Relaxed crystal structures

RbTiO2 (R-3m), relaxed in r2SCAN:
{"group": "R-3m", "cell": {"a": 3.188, "c": 18.743}, "sites": [["Rb", "3a", 0, 0, 0], ["Ti", "3b", 0, 0, 0.5], ["O", "6c", 0, 0, 0.2202]]}

BaMgO2 (R-3m), relaxed in r2SCAN:
{"group": "R-3m", "cell": {"a": 3.423, "c": 17.416}, "sites": [["Ba", "3a", 0, 0, 0], ["Mg", "3b", 0, 0, 0.5], ["O", "6c", 0, 0, 0.2323]]}
